Relaxed structures from a DFT study of imidazole adsorbed on amorphous Si3N4 with 4.3 NH2 and 4.3 NH per nm²

They can include metastable forms and reference structures, such as a clean host or a free molecule. Learned potentials proposed many of the starting structures, and made any amorphous part.

A slab (C3H32N48Si31), relaxed in r2SCAN+rVV10 with the first 39 atoms held:
114
Lattice="10.7284 0 0 0.5929 10.8538 0 0 0 30" pbc="T T F"
H 2.188 4.547 5
H 5.754 2.33 5.18
H 10.494 4.261 5.169
H 3.997 7.335 5.398
H 6.981 8.052 5.417
H 3.483 2.948 5.589
H 6.258 10.457 5.727
H 5.228 4.859 5.786
Si 1.007 4.577 5.898
H 1.956 8.568 6.009
H 10.335 1.802 6.179
N 3.734 6.919 6.282
Si 5.192 1.868 6.478
N 3.711 2.662 6.536
N 8.811 6.255 6.483
H 2.967 10.382 6.474
N 5.474 0.144 6.553
H 8.732 0.884 6.606
H 11.187 8.916 6.608
N 0.959 6.191 6.706
Si 7.428 7.49 6.714
N 8.138 0.096 6.828
Si 4.791 5.75 6.882
Si 2.231 7.385 6.867
N 10.335 8.554 7.019
N 1.193 3.546 7.276
Si 10.277 6.88 7.401
N 3.258 10.443 7.433
Si 10.619 2.415 7.501
N 6.178 6.616 7.522
Si 6.697 0.455 7.707
N 6.376 2.136 7.84
Si 2.889 3.427 7.774
Si 9.291 9.658 7.783
Si 8.696 4.95 7.914
N 7.897 8.588 7.904
N 9.094 3.269 7.985
N 3.942 4.813 8.137
N 2.371 7.853 8.543
Si 2.262 0.794 8.615
N 0.54 1.139 8.562
Si 3.489 9.259 8.626
Si 7.5 3.029 8.839
N 9.797 5.967 8.785
N 7.276 4.741 8.893
N 3.075 2.261 8.998
N 4.981 8.622 8.991
Si 6.64 8.918 9.041
Si 6.427 6.201 9.217
N 7.101 10.532 9.345
N 9.643 10.531 9.317
Si 3.925 5.091 9.824
N 3.429 10.557 9.804
Si 10.528 0.267 9.898
Si 1.963 7.063 10.103
N 7.032 7.594 10.106
N 5.014 6.28 10.245
N 2.3 5.339 10.287
Si 10.021 5.748 10.443
N 7.801 2.458 10.458
Si 8.422 10.346 10.515
Si 3.663 2.451 10.619
N 4.644 3.79 10.593
Si 4.71 7.939 10.61
N 0.963 9.671 10.594
N 10.51 4.116 10.807
N 11.106 7.046 10.766
N 3.038 7.986 11.139
N 4.743 1.27 11.24
N 10.505 1.352 11.279
Si 9.444 2.759 11.278
Si 4.385 10.707 11.254
Si 1.431 4.244 11.372
Si 10.633 8.577 11.418
N 8.959 8.868 11.366
Si 6.456 1.781 11.545
H 5.109 3.995 11.477
N 8.709 6.022 11.509
N 2.232 2.712 11.583
Si 7.919 7.52 11.558
N 5.255 9.276 11.58
Si 2.143 9.359 11.819
N 7.38 0.391 11.905
Si 1.304 1.398 12.245
H 8.565 5.331 12.235
N 2.939 10.817 12.303
H 5.829 9.127 12.4
N 6.214 2.931 12.793
H 7.857 10.715 12.76
N 9.07 3.2 12.922
N 0.861 8.819 12.867
N 1.313 4.841 13.009
H 7.046 3.4 13.131
H 0.918 5.772 13.08
N 7.071 7.661 13.051
H 9.855 3.689 13.341
H 6.571 6.874 13.436
H 8.801 2.432 13.525
H 2.194 4.838 13.51
H 5.609 2.649 13.553
H 0.963 8.155 13.62
H 7.462 8.234 13.787
N 1.052 1.753 13.924
H 0.838 2.724 14.12
H 4.704 9.908 14.089
H 0.395 1.15 14.404
C 5.145 10.724 14.634
H 2.881 1.187 14.659
N 3.84 0.973 14.962
N 6.389 10.783 15.073
C 5.882 1.135 15.726
C 4.68 1.796 15.667
H 4.354 2.745 16.057
H 6.796 1.459 16.198

A slab (C3H32N48Si31), relaxed in r2SCAN+rVV10 with the first 39 atoms held:
114
Lattice="10.7284 0 0 0.5929 10.8538 0 0 0 30" pbc="T T F"
H 2.188 4.547 5
H 5.754 2.33 5.18
H 10.494 4.261 5.169
H 3.997 7.335 5.398
H 6.981 8.052 5.417
H 3.483 2.948 5.589
H 6.258 10.457 5.727
H 5.228 4.859 5.786
Si 1.007 4.577 5.898
H 1.956 8.568 6.009
H 10.335 1.802 6.179
N 3.734 6.919 6.282
Si 5.192 1.868 6.478
N 3.711 2.662 6.536
N 8.811 6.255 6.483
H 2.967 10.382 6.474
N 5.474 0.144 6.553
H 8.732 0.884 6.606
H 11.187 8.916 6.608
N 0.959 6.191 6.706
Si 7.428 7.49 6.714
N 8.138 0.096 6.828
Si 4.791 5.75 6.882
Si 2.231 7.385 6.867
N 10.335 8.554 7.019
N 1.193 3.546 7.276
Si 10.277 6.88 7.401
N 3.258 10.443 7.433
Si 10.619 2.415 7.501
N 6.178 6.616 7.522
Si 6.697 0.455 7.707
N 6.376 2.136 7.84
Si 2.889 3.427 7.774
Si 9.291 9.658 7.783
Si 8.696 4.95 7.914
N 7.897 8.588 7.904
N 9.094 3.269 7.985
N 3.942 4.813 8.137
N 2.371 7.853 8.543
Si 2.265 0.795 8.616
N 0.546 1.141 8.559
Si 3.488 9.261 8.629
Si 7.494 3.031 8.836
N 9.799 5.964 8.787
N 7.273 4.742 8.889
N 3.076 2.265 9.001
N 4.983 8.63 9.002
Si 6.643 8.917 9.044
Si 6.429 6.204 9.221
N 7.104 10.533 9.339
N 9.649 10.536 9.303
Si 3.924 5.094 9.822
N 3.429 10.558 9.808
Si 10.53 0.268 9.89
Si 1.965 7.072 10.104
N 7.029 7.595 10.115
N 5.011 6.283 10.243
N 2.304 5.347 10.294
Si 10.018 5.745 10.449
N 7.781 2.461 10.454
Si 8.43 10.344 10.497
Si 3.657 2.449 10.624
N 4.64 3.791 10.601
Si 4.716 7.945 10.616
N 0.974 9.678 10.594
N 10.511 4.104 10.808
N 11.108 7.048 10.761
N 3.04 7.99 11.147
N 4.738 1.265 11.238
N 10.484 1.355 11.264
Si 9.416 2.764 11.273
N 8.971 8.871 11.332
Si 4.378 10.704 11.265
Si 1.436 4.249 11.361
Si 10.638 8.581 11.407
Si 6.447 1.773 11.542
H 5.087 4.027 11.481
N 8.702 6.015 11.507
N 2.224 2.708 11.587
Si 7.929 7.524 11.567
N 5.262 9.276 11.598
Si 2.145 9.37 11.833
N 7.384 0.387 11.884
Si 1.267 1.401 12.221
H 8.611 5.343 12.265
N 2.939 10.837 12.314
H 5.72 9.091 12.484
H 7.889 10.693 12.726
N 6.2 2.822 12.857
N 8.995 3.196 12.898
H 1.167 5.969 12.914
N 0.853 8.825 12.864
N 1.447 4.994 12.954
H 6.807 3.574 13.14
H 4.696 6.316 13.105
N 7.157 7.714 13.092
H 8.398 2.531 13.376
H 5.347 2.784 13.392
H 9.839 3.272 13.457
H 0.832 4.515 13.606
H 0.942 8.185 13.639
H 6.906 6.897 13.652
H 7.633 8.37 13.696
N 0.778 1.853 13.824
H 2.916 4.789 13.895
C 4.833 5.643 13.938
H 10.76 1.27 14.187
N 3.852 4.824 14.361
H 1.548 1.804 14.482
N 5.935 5.512 14.657
C 4.346 4.12 15.428
C 5.636 4.558 15.596
H 3.754 3.399 15.966
H 6.36 4.242 16.33

A slab (C3H32N48Si31), relaxed in r2SCAN+rVV10 with the first 39 atoms held:
114
Lattice="10.7284 0 0 0.5929 10.8538 0 0 0 30" pbc="T T F"
H 2.188 4.547 5
H 5.754 2.33 5.18
H 10.494 4.261 5.169
H 3.997 7.335 5.398
H 6.981 8.052 5.417
H 3.483 2.948 5.589
H 6.258 10.457 5.727
H 5.228 4.859 5.786
Si 1.007 4.577 5.898
H 1.956 8.568 6.009
H 10.335 1.802 6.179
N 3.734 6.919 6.282
Si 5.192 1.868 6.478
N 3.711 2.662 6.536
N 8.811 6.255 6.483
H 2.967 10.382 6.474
N 5.474 0.144 6.553
H 8.732 0.884 6.606
H 11.187 8.916 6.608
N 0.959 6.191 6.706
Si 7.428 7.49 6.714
N 8.138 0.096 6.828
Si 4.791 5.75 6.882
Si 2.231 7.385 6.867
N 10.335 8.554 7.019
N 1.193 3.546 7.276
Si 10.277 6.88 7.401
N 3.258 10.443 7.433
Si 10.619 2.415 7.501
N 6.178 6.616 7.522
Si 6.697 0.455 7.707
N 6.376 2.136 7.84
Si 2.889 3.427 7.774
Si 9.291 9.658 7.783
Si 8.696 4.95 7.914
N 7.897 8.588 7.904
N 9.094 3.269 7.985
N 3.942 4.813 8.137
N 2.371 7.853 8.543
Si 2.249 0.8 8.607
N 0.532 1.138 8.578
Si 3.466 9.269 8.646
Si 7.49 3.034 8.837
N 9.793 5.973 8.789
N 7.277 4.751 8.902
N 3.071 2.268 8.996
N 4.971 8.646 8.991
Si 6.623 8.931 9.011
Si 6.405 6.205 9.217
N 7.12 10.533 9.339
N 9.69 10.475 9.318
Si 3.909 5.094 9.818
N 3.386 10.576 9.805
Si 10.565 0.22 9.941
Si 1.986 7.101 10.115
N 6.95 7.635 10.139
N 4.996 6.279 10.229
N 2.295 5.356 10.281
Si 10.045 5.763 10.449
N 7.764 2.456 10.456
Si 8.45 10.289 10.487
Si 3.638 2.445 10.618
N 4.631 3.786 10.605
Si 4.754 7.953 10.627
N 10.514 4.118 10.805
N 0.401 7.055 10.765
N 1.011 9.684 10.754
N 3.067 8.005 11.145
N 4.707 1.245 11.221
N 10.452 1.365 11.277
Si 9.415 2.783 11.254
N 8.959 8.823 11.328
Si 4.288 10.706 11.273
Si 1.446 4.266 11.373
Si 10.643 8.57 11.44
Si 6.416 1.73 11.513
H 5.043 4.066 11.485
N 8.755 6.046 11.54
N 2.211 2.711 11.583
Si 7.894 7.496 11.558
N 5.214 9.3 11.674
H 6.178 9.606 11.77
N 7.276 0.285 11.852
H 8.486 5.263 12.127
Si 2.19 9.263 12.127
Si 1.24 1.412 12.221
N 2.306 0.019 12.346
H 8.15 10.835 12.77
N 6.213 2.717 12.908
N 8.967 3.255 12.869
N 1.513 4.967 12.969
N 6.958 7.42 13.005
N 0.735 8.75 12.96
H 6.771 3.542 13.066
H 0.943 5.799 13.075
H 6.272 8.132 13.216
H 5.281 2.785 13.285
H 8.431 2.575 13.397
H 9.804 3.461 13.404
H 3.199 6.496 13.422
H 1.259 4.294 13.685
H 0.754 8.088 13.721
N 0.748 1.873 13.831
H 7.479 7.165 13.833
N 3.272 8.612 13.764
C 3.531 7.342 14.011
H 10.682 1.339 14.163
H 1.496 1.752 14.504
H 3.804 10.426 14.739
C 3.86 9.352 14.758
N 4.261 7.243 15.139
H 4.626 6.383 15.511
C 4.492 8.51 15.626
H 5.074 8.69 16.512
